Relaxed surfaces of BaGa3Ni5 (P-6m2)

Miller indices refer to the conventional cell with roughly a = 4.1 Å, c = 9.6 Å. A slab's termination, or an adsorbate's site, needn't be the most stable one. Unless it was free, the lattice is the bulk crystal's, which may come from another functional.

A (0001) slab with Ba beyond the crystal's formula (Ba2Ga3Ni5), relaxed in r2SCAN:
10
Lattice="4.0464 0 0 -2.0232 3.5043 0 0 0 25.7081" pbc="T T F"
Ba 0 0 8.121
Ni 2.023 1.168 10.349
Ga 0 2.336 10.491
Ni 0 0 11.564
Ga 2.023 1.168 12.854
Ni 0 2.336 12.854
Ni 0 0 14.144
Ga 0 2.336 15.218
Ni 2.023 1.168 15.36
Ba 0 0 17.588

A (0001) slab with Ba3Ga3Ni3 beyond the crystal's formula (Ba6Ga12Ni18), relaxed in r2SCAN:
36
Lattice="4.0464 0 0 0 7.0085 0 0 0 35.6162" pbc="T T F"
Ba 2.023 3.446 8.044
Ba 0 6.98 8.336
Ga 0 2.395 10.512
Ni 2.023 1.126 10.561
Ga 2.023 5.725 10.558
Ni 2.023 3.449 11.592
Ni 0 0.062 11.698
Ga 0 4.7 12.276
Ga 2.023 1.148 12.944
Ni 0 2.421 12.927
Ni 2.023 5.771 12.965
Ni 2.023 3.436 14.12
Ni 0 0.09 14.212
Ni 0 4.707 14.741
Ga 0 2.4 15.311
Ga 2.023 5.828 15.303
Ni 2.023 1.179 15.35
Ba 0 0.001 17.808
Ba 2.023 3.52 17.808
Ni 2.023 1.179 20.266
Ga 0 2.4 20.305
Ga 2.023 5.828 20.313
Ni 0 4.707 20.875
Ni 0 0.09 21.405
Ni 2.023 3.436 21.496
Ga 2.023 1.148 22.672
Ni 0 2.421 22.689
Ni 2.023 5.771 22.652
Ga 0 4.7 23.34
Ni 0 0.062 23.918
Ni 2.023 3.449 24.024
Ni 2.023 1.126 25.056
Ga 0 2.395 25.104
Ga 2.023 5.725 25.058
Ba 0 6.98 27.281
Ba 2.023 3.446 27.572

A (0001) slab with Ba3GaNi3 beyond the crystal's formula (Ba6Ga10Ni18), relaxed in r2SCAN:
34
Lattice="4.0464 0 0 0 7.0085 0 0 0 35.6162" pbc="T T F"
Ba 2.023 2.019 7.894
Ba 0 5.528 9.618
Ga 0 2.308 10.527
Ni 2.023 0.972 10.723
Ni 2.023 3.427 11.625
Ni 0 0.264 11.935
Ni 2.023 5.946 12.307
Ga 0 4.863 12.781
Ni 0 2.557 12.959
Ga 2.023 1.285 13.074
Ni 2.023 3.793 14.125
Ni 0 0.379 14.377
Ga 2.023 6.14 15.013
Ni 0 4.997 15.191
Ni 2.023 1.503 15.427
Ga 0 2.688 15.351
Ba 0 0.293 17.808
Ba 2.023 3.946 17.808
Ni 2.023 1.503 20.189
Ga 0 2.688 20.266
Ni 0 4.997 20.426
Ga 2.023 6.14 20.603
Ni 0 0.379 21.239
Ni 2.023 3.793 21.491
Ga 2.023 1.285 22.542
Ni 0 2.557 22.658
Ga 0 4.863 22.835
Ni 2.023 5.946 23.309
Ni 0 0.264 23.681
Ni 2.023 3.427 23.991
Ni 2.023 0.972 24.894
Ga 0 2.308 25.089
Ba 0 5.528 25.999
Ba 2.023 2.019 27.722

A (0001) slab with Ga2 beyond the crystal's formula (Ba2Ga8Ni10), relaxed in r2SCAN:
20
Lattice="4.0464 0 0 0 7.0085 0 0 0 25.7081" pbc="T T F"
Ba 2.023 3.504 8.122
Ga 0 6.987 9.067
Ni 2.023 1.123 10.292
Ni 0 4.695 10.258
Ga 0 2.35 10.5
Ga 2.023 5.813 10.506
Ni 2.023 3.503 11.542
Ni 0 0.017 11.619
Ga 2.023 1.19 12.854
Ni 0 2.363 12.854
Ga 0 4.686 12.854
Ni 2.023 5.855 12.854
Ni 0 0.017 14.089
Ni 2.023 3.503 14.166
Ga 0 2.35 15.208
Ga 2.023 5.813 15.202
Ni 2.023 1.123 15.417
Ni 0 4.695 15.45
Ga 0 6.987 16.641
Ba 2.023 3.504 17.587
